Relaxed point defects in CuLiGe4Al2N8 (P1)

Each is one defect in a periodic cell, named by the atoms that it adds and removes. Nearby atoms may have rearranged, and its site needn't be the most stable one. Unless it was free, the lattice is the bulk crystal's, which may come from another functional.

Ge in place of one Al atom (Al19Cu10Ge41Li10N80, charge +1), relaxed in r2SCAN:
160
Lattice="12.598 0.0052 -0.0001 6.2968 -5.3984 -10.2262 -6.2945 10.7734 -5.0993" pbc="T T T"
N 1.479 3.527 -13.524
N 4.822 3.542 -13.529
N 7.777 3.529 -13.521
N 11.118 3.547 -13.527
N 0.009 6.245 -13.298
N 6.31 6.249 -13.304
Al 4.725 1.793 -12.854
Al 11.024 1.799 -12.852
Ge 6.3 4.442 -12.856
Ge 12.6 4.438 -12.857
Li 3.15 4.476 -12.887
Li 9.446 4.485 -12.883
Ge 7.879 1.792 -12.839
Ge 14.18 1.794 -12.843
N 7.984 -3.554 -10.976
N 10.905 -3.539 -10.985
N 14.278 -3.549 -10.977
N 17.202 -3.538 -10.981
N 6.283 -1.089 -10.994
N 12.583 -1.085 -10.995
N 1.685 1.834 -10.973
N 4.607 1.847 -10.977
N 7.981 1.838 -10.97
N 10.905 1.854 -10.977
N -0.013 4.303 -10.989
N 6.284 4.307 -10.99
N -1.688 7.237 -10.972
N 1.681 7.217 -10.968
N 4.596 7.241 -10.981
N 7.985 7.233 -10.968
N 9.445 -0.873 -10.802
N 15.743 -0.874 -10.8
N 3.141 4.511 -10.798
N 9.444 4.517 -10.798
Ge 9.449 -4.484 -10.301
Ge 15.743 -4.477 -10.293
Ge 4.707 -1.803 -10.296
Al 7.874 -1.803 -10.308
Ge 11.008 -1.798 -10.296
Al 14.167 -1.799 -10.295
Ge 3.148 0.906 -10.29
Ge 9.448 0.912 -10.292
Al 1.566 3.576 -10.287
Ge 4.715 3.582 -10.288
Al 7.869 3.587 -10.291
Ge 11.007 3.592 -10.288
Ge 3.172 6.278 -10.273
Ge 9.444 6.298 -10.283
Cu 6.294 -4.529 -10.23
Cu 12.591 -4.528 -10.23
Cu 6.295 0.858 -10.224
Cu 12.593 0.864 -10.225
Cu -0.02 6.23 -10.221
Cu 6.294 6.253 -10.222
N 9.441 -4.342 -8.425
N 15.742 -4.335 -8.426
N 7.786 -1.852 -8.421
N 14.074 -1.852 -8.419
N 4.823 -1.842 -8.419
N 11.118 -1.84 -8.425
N 3.148 1.047 -8.422
N 9.443 1.051 -8.421
N 1.477 3.531 -8.412
N 4.817 3.549 -8.42
N 7.775 3.539 -8.415
N 11.115 3.551 -8.418
N 3.153 6.441 -8.415
N 9.449 6.445 -8.417
N -1.468 8.931 -8.413
N 1.482 8.921 -8.411
N 4.818 8.937 -8.41
N 7.777 8.926 -8.411
N 6.307 0.868 -8.191
N 12.604 0.869 -8.197
N 0.013 6.25 -8.199
N 6.309 6.256 -8.196
Ge 7.874 -3.595 -7.773
Al 11.025 -3.588 -7.759
Li 3.147 -0.902 -7.782
Ge 6.304 -0.937 -7.787
Li 9.451 -0.896 -7.805
Ge 12.598 -0.937 -7.76
Li 3.148 4.48 -7.769
Li 9.445 4.492 -7.773
Al 4.72 -3.591 -7.75
Ge 14.176 -3.587 -7.738
Ge 1.585 1.794 -7.731
Al 4.72 1.805 -7.742
Ge 7.884 1.808 -7.734
Al 11.022 1.803 -7.747
Ge -0.003 4.437 -7.747
Ge 6.296 4.449 -7.748
Al -1.573 7.181 -7.731
Ge 1.586 7.155 -7.714
Al 4.735 7.19 -7.726
Ge 7.884 7.19 -7.725
N 6.295 -1.078 -5.887
N 12.578 -1.08 -5.89
N 1.679 1.839 -5.86
N 7.972 1.849 -5.862
N 4.603 1.856 -5.867
N 10.901 1.851 -5.869
N -0.016 4.303 -5.882
N 6.282 4.312 -5.883
N -1.688 7.239 -5.861
N 1.687 7.237 -5.859
N 4.605 7.246 -5.858
N 7.986 7.234 -5.858
N -0.004 9.692 -5.88
N 6.289 9.699 -5.874
N 3.154 -0.87 -5.692
N 9.438 -0.867 -5.698
N 3.142 4.518 -5.686
N 9.446 4.519 -5.686
N -3.146 9.904 -5.681
N 3.149 9.909 -5.679
Ge 4.692 -1.809 -5.174
Ge 7.873 -1.809 -5.186
Ge 11.033 -1.814 -5.171
Al 14.168 -1.794 -5.186
Ge 3.145 0.92 -5.177
Ge 9.436 0.946 -5.171
Al 1.568 3.588 -5.176
Ge 4.71 3.598 -5.177
Al 7.866 3.602 -5.178
Ge 11.009 3.597 -5.174
Ge 3.152 6.301 -5.168
Ge 9.448 6.305 -5.172
Al -4.724 8.975 -5.173
Ge -1.585 8.976 -5.169
Al 1.578 8.982 -5.165
Ge 4.715 8.984 -5.168
Cu 6.279 0.899 -5.113
Cu 12.589 0.863 -5.113
Cu -0.001 6.251 -5.108
Cu 6.298 6.258 -5.108
N 9.441 1.048 -3.308
N 3.147 1.05 -3.31
N -1.481 3.547 -3.307
N 1.476 3.537 -3.3
N 7.775 3.541 -3.303
N 4.819 3.557 -3.308
N -3.15 6.441 -3.306
N 3.147 6.446 -3.304
N 6.306 0.873 -3.094
N 12.604 0.87 -3.088
N 0.01 6.256 -3.083
N 6.308 6.262 -3.083
Li 3.144 -0.901 -2.667
Li 3.146 4.494 -2.663
Li 9.447 4.496 -2.662
Ge 6.276 -0.92 -2.632
Li 9.461 -0.885 -2.646
Ge 12.599 -0.933 -2.639
Ge 1.58 1.801 -2.621
Al 4.72 1.814 -2.634
Ge 7.88 1.812 -2.616
Al 11.026 1.808 -2.63
Ge -0.002 4.451 -2.637
Ge 6.298 4.457 -2.635

Al in place of one Ge atom (Al21Cu10Ge39Li10N80, charge -1), relaxed in r2SCAN:
160
Lattice="12.598 0.0052 -0.0001 6.2968 -5.3984 -10.2262 -6.2945 10.7734 -5.0993" pbc="T T T"
N 1.48 3.532 -13.521
N 4.821 3.546 -13.526
N 7.774 3.532 -13.524
N 11.119 3.548 -13.53
N 0.011 6.251 -13.299
N 6.31 6.255 -13.306
Al 11.022 1.803 -12.854
Ge 12.597 4.449 -12.857
Li 3.15 4.491 -12.875
Ge 6.3 4.452 -12.853
Li 9.447 4.487 -12.883
Al 4.725 1.801 -12.849
Ge 7.88 1.797 -12.841
Ge 14.179 1.803 -12.838
N 7.982 -3.547 -10.975
N 10.902 -3.533 -10.984
N 14.28 -3.544 -10.979
N 17.199 -3.531 -10.982
N 6.283 -1.085 -10.994
N 12.583 -1.08 -10.996
N 1.683 1.841 -10.97
N 7.983 1.841 -10.972
N 4.606 1.854 -10.975
N 10.9 1.855 -10.979
N -0.015 4.298 -10.989
N 6.285 4.302 -10.988
N -1.692 7.239 -10.969
N 1.675 7.224 -10.958
N 4.602 7.248 -10.969
N 7.987 7.232 -10.965
N 9.444 -0.874 -10.801
N 15.743 -0.868 -10.802
N 3.14 4.514 -10.788
N 9.442 4.516 -10.792
Ge 9.446 -4.473 -10.289
Ge 15.742 -4.475 -10.294
Ge 4.709 -1.801 -10.289
Al 7.869 -1.801 -10.29
Ge 11.013 -1.798 -10.28
Al 14.165 -1.798 -10.292
Ge 3.148 0.912 -10.287
Ge 9.446 0.91 -10.286
Al 1.572 3.591 -10.284
Ge 4.705 3.599 -10.286
Al 7.866 3.589 -10.287
Ge 11.008 3.593 -10.285
Ge 3.174 6.318 -10.292
Ge 9.445 6.305 -10.283
Cu 6.291 -4.525 -10.228
Cu 12.591 -4.524 -10.23
Cu 6.293 0.864 -10.222
Cu 12.591 0.868 -10.224
Cu -0.006 6.249 -10.215
Cu 6.271 6.279 -10.218
N 9.444 -4.333 -8.426
N 15.744 -4.335 -8.425
N 7.774 -1.852 -8.417
N 14.075 -1.852 -8.426
N 4.817 -1.839 -8.42
N 11.124 -1.837 -8.422
N 3.145 1.053 -8.419
N 9.443 1.055 -8.42
N 1.474 3.535 -8.409
N 7.774 3.539 -8.413
N 11.116 3.55 -8.416
N 4.821 3.551 -8.415
N 3.147 6.435 -8.412
N 9.448 6.442 -8.413
N -1.481 8.938 -8.409
N 1.475 8.924 -8.408
N 4.823 8.944 -8.406
N 7.788 8.933 -8.402
N 6.307 0.866 -8.196
N 12.605 0.868 -8.203
N 0.007 6.253 -8.186
N 6.312 6.259 -8.187
Li 3.142 -0.903 -7.775
Li 3.147 4.492 -7.773
Li 9.445 4.492 -7.77
Al 4.726 7.222 -7.752
Al 4.723 -3.587 -7.745
Ge 7.883 -3.586 -7.724
Al 11.02 -3.577 -7.714
Ge 14.178 -3.581 -7.735
Ge 6.299 -0.941 -7.744
Li 9.451 -0.903 -7.747
Ge 12.601 -0.941 -7.716
Ge 1.575 1.796 -7.728
Al 4.725 1.805 -7.742
Ge 7.881 1.804 -7.723
Al 11.026 1.799 -7.735
Ge -0.003 4.447 -7.742
Ge 6.298 4.458 -7.746
Al -1.573 7.192 -7.735
Ge 1.589 7.19 -7.731
Ge 7.882 7.2 -7.727
N 6.282 -1.081 -5.879
N 12.592 -1.079 -5.883
N 1.683 1.846 -5.86
N 4.601 1.858 -5.868
N 7.979 1.857 -5.859
N 10.893 1.859 -5.865
N -0.018 4.306 -5.875
N 6.281 4.313 -5.877
N -1.692 7.248 -5.858
N 1.685 7.235 -5.856
N 4.609 7.243 -5.861
N 7.987 7.242 -5.853
N -0.01 9.699 -5.873
N 6.293 9.709 -5.866
N 3.147 -0.872 -5.689
N 9.437 -0.87 -5.686
N 3.143 4.522 -5.681
N 9.442 4.527 -5.682
N -3.148 9.912 -5.676
N 3.148 9.913 -5.679
Ge 4.708 -1.794 -5.18
Al 7.893 -1.785 -5.19
Al 11.011 -1.785 -5.179
Al 14.147 -1.785 -5.187
Ge 3.143 0.911 -5.179
Ge 9.436 0.886 -5.185
Al 1.569 3.59 -5.177
Ge 4.708 3.595 -5.177
Al 7.867 3.596 -5.178
Ge 11.004 3.589 -5.176
Ge 3.152 6.31 -5.175
Ge 9.448 6.311 -5.172
Al -4.727 8.986 -5.174
Ge -1.585 8.988 -5.169
Al 1.575 8.984 -5.175
Ge 4.718 8.986 -5.18
Cu 12.58 0.846 -5.112
Cu 6.291 0.871 -5.115
Cu -0.002 6.256 -5.108
Cu 6.296 6.262 -5.109
N 3.145 1.059 -3.31
N 9.441 1.067 -3.31
N 1.476 3.538 -3.301
N 7.773 3.547 -3.303
N -1.482 3.553 -3.306
N 4.817 3.556 -3.308
N -3.151 6.446 -3.302
N 3.147 6.446 -3.303
N 6.304 0.872 -3.085
N 12.605 0.874 -3.08
N 0.008 6.259 -3.079
N 6.309 6.264 -3.079
Li 3.144 -0.893 -2.666
Li 9.463 -0.899 -2.686
Ge 12.572 -0.948 -2.65
Li 3.146 4.493 -2.661
Li 9.446 4.497 -2.662
Ge 6.298 -0.939 -2.643
Ge 1.575 1.798 -2.618
Al 4.723 1.809 -2.631
Ge 7.882 1.807 -2.622
Al 11.023 1.805 -2.635
Ge -0.001 4.45 -2.636
Ge 6.296 4.455 -2.634

One Cu vacancy (Al20Cu9Ge40Li10N80, charge -1), loosely relaxed in r2SCAN:
159
Lattice="12.598 0.0052 -0.0001 6.2968 -5.3984 -10.2262 -6.2945 10.7734 -5.0993" pbc="T T T"
N 1.48 3.526 -13.526
N 4.82 3.541 -13.527
N 7.776 3.53 -13.523
N 11.12 3.546 -13.533
N 0.004 6.247 -13.297
N 6.307 6.25 -13.294
Al 11.024 1.806 -12.859
Ge 6.299 4.443 -12.855
Li 3.146 4.484 -12.887
Li 9.451 4.486 -12.889
Ge 12.598 4.47 -12.882
Al 4.725 1.796 -12.85
Ge 7.878 1.794 -12.838
Ge 14.179 1.802 -12.844
N 14.262 -3.558 -10.969
N 8.025 -3.518 -10.985
N 10.921 -3.548 -10.973
N 17.158 -3.509 -11
N 6.28 -1.079 -10.989
N 12.581 -1.081 -10.994
N 1.686 1.84 -10.973
N 7.986 1.843 -10.97
N 4.603 1.854 -10.975
N 10.903 1.856 -10.982
N -0.013 4.295 -11
N 6.285 4.302 -10.986
N -1.695 7.24 -10.977
N 1.687 7.23 -10.978
N 4.609 7.243 -10.972
N 7.982 7.234 -10.967
N 9.444 -0.869 -10.797
N 15.74 -0.867 -10.794
N 3.145 4.516 -10.795
N 9.444 4.519 -10.795
Ge 9.429 -4.472 -10.301
Ge 15.759 -4.468 -10.303
Ge 4.71 -1.825 -10.297
Al 7.864 -1.816 -10.298
Ge 11.005 -1.805 -10.294
Al 14.168 -1.804 -10.297
Ge 3.146 0.906 -10.287
Ge 9.451 0.911 -10.288
Al 1.567 3.588 -10.295
Ge 4.708 3.592 -10.285
Al 7.872 3.589 -10.287
Ge 11.014 3.595 -10.294
Ge 3.144 6.306 -10.291
Ge 9.448 6.307 -10.287
Cu 12.591 -4.538 -10.222
Cu 6.294 0.864 -10.222
Cu 12.592 0.868 -10.231
Cu -0.002 6.247 -10.226
Cu 6.296 6.254 -10.217
N 9.439 -4.341 -8.43
N 15.741 -4.338 -8.428
N 7.773 -1.855 -8.42
N 14.072 -1.853 -8.419
N 4.813 -1.842 -8.423
N 11.113 -1.841 -8.423
N 3.149 1.052 -8.418
N 9.443 1.053 -8.419
N 1.477 3.535 -8.416
N 7.775 3.538 -8.412
N 4.819 3.55 -8.415
N 11.118 3.552 -8.421
N 3.147 6.442 -8.418
N 9.448 6.443 -8.416
N -1.479 8.936 -8.416
N 1.479 8.925 -8.414
N 4.824 8.942 -8.411
N 7.773 8.929 -8.407
N 6.307 0.866 -8.194
N 12.604 0.87 -8.199
N 0.01 6.253 -8.193
N 6.308 6.258 -8.189
Al 4.74 -3.602 -7.767
Ge 7.85 -3.61 -7.765
Li 3.147 -0.905 -7.78
Ge 6.294 -0.947 -7.76
Li 9.439 -0.905 -7.78
Ge 12.593 -0.944 -7.756
Li 3.147 4.49 -7.771
Li 9.446 4.491 -7.772
Al 11.012 -3.589 -7.75
Ge 14.183 -3.591 -7.739
Ge 1.585 1.8 -7.732
Al 4.727 1.803 -7.738
Ge 7.88 1.801 -7.728
Al 11.022 1.806 -7.745
Ge -0.002 4.445 -7.748
Ge 6.298 4.453 -7.744
Al -1.572 7.191 -7.737
Ge 1.584 7.191 -7.726
Al 4.726 7.199 -7.733
Ge 7.884 7.198 -7.721
N 6.281 -1.079 -5.888
N 12.581 -1.079 -5.891
N 1.683 1.842 -5.865
N 7.982 1.846 -5.86
N 4.601 1.856 -5.864
N 10.903 1.856 -5.871
N -0.013 4.304 -5.881
N 6.284 4.304 -5.878
N -1.688 7.243 -5.861
N 1.681 7.235 -5.856
N 4.596 7.236 -5.859
N 7.995 7.222 -5.852
N 6.293 9.63 -5.883
N -0.011 9.69 -5.877
N 3.14 -0.87 -5.691
N 9.444 -0.867 -5.692
N 3.141 4.515 -5.68
N 9.448 4.516 -5.682
N -3.153 9.906 -5.679
N 3.151 9.911 -5.677
Ge 4.706 -1.798 -5.189
Al 7.867 -1.802 -5.195
Ge 11.009 -1.792 -5.175
Al 14.162 -1.793 -5.178
Ge 3.142 0.914 -5.169
Ge 9.447 0.917 -5.175
Al 1.567 3.583 -5.17
Ge 4.708 3.592 -5.171
Al 7.87 3.591 -5.174
Ge 11.012 3.589 -5.172
Ge 3.144 6.303 -5.171
Ge 9.456 6.302 -5.171
Al -4.735 8.975 -5.178
Ge -1.592 8.986 -5.172
Al 1.579 8.987 -5.174
Ge 4.726 8.989 -5.179
Cu 6.292 0.866 -5.115
Cu 12.594 0.867 -5.105
Cu -0.003 6.252 -5.106
Cu 6.294 6.256 -5.111
N 3.144 1.056 -3.307
N 9.445 1.058 -3.31
N -1.479 3.548 -3.308
N 1.471 3.532 -3.301
N 7.775 3.54 -3.299
N 4.819 3.552 -3.302
N -3.149 6.438 -3.301
N 3.144 6.442 -3.302
N 6.306 0.868 -3.089
N 12.605 0.872 -3.088
N 0.009 6.256 -3.079
N 6.308 6.26 -3.083
Li 3.141 -0.896 -2.667
Li 9.447 -0.893 -2.666
Li 3.141 4.486 -2.657
Li 9.45 4.489 -2.654
Ge 6.296 -0.938 -2.644
Ge 12.593 -0.926 -2.607
Ge 1.574 1.797 -2.586
Al 4.722 1.803 -2.623
Ge 7.882 1.802 -2.611
Al 11.03 1.804 -2.607
Ge 0 4.446 -2.628
Ge 6.299 4.455 -2.633
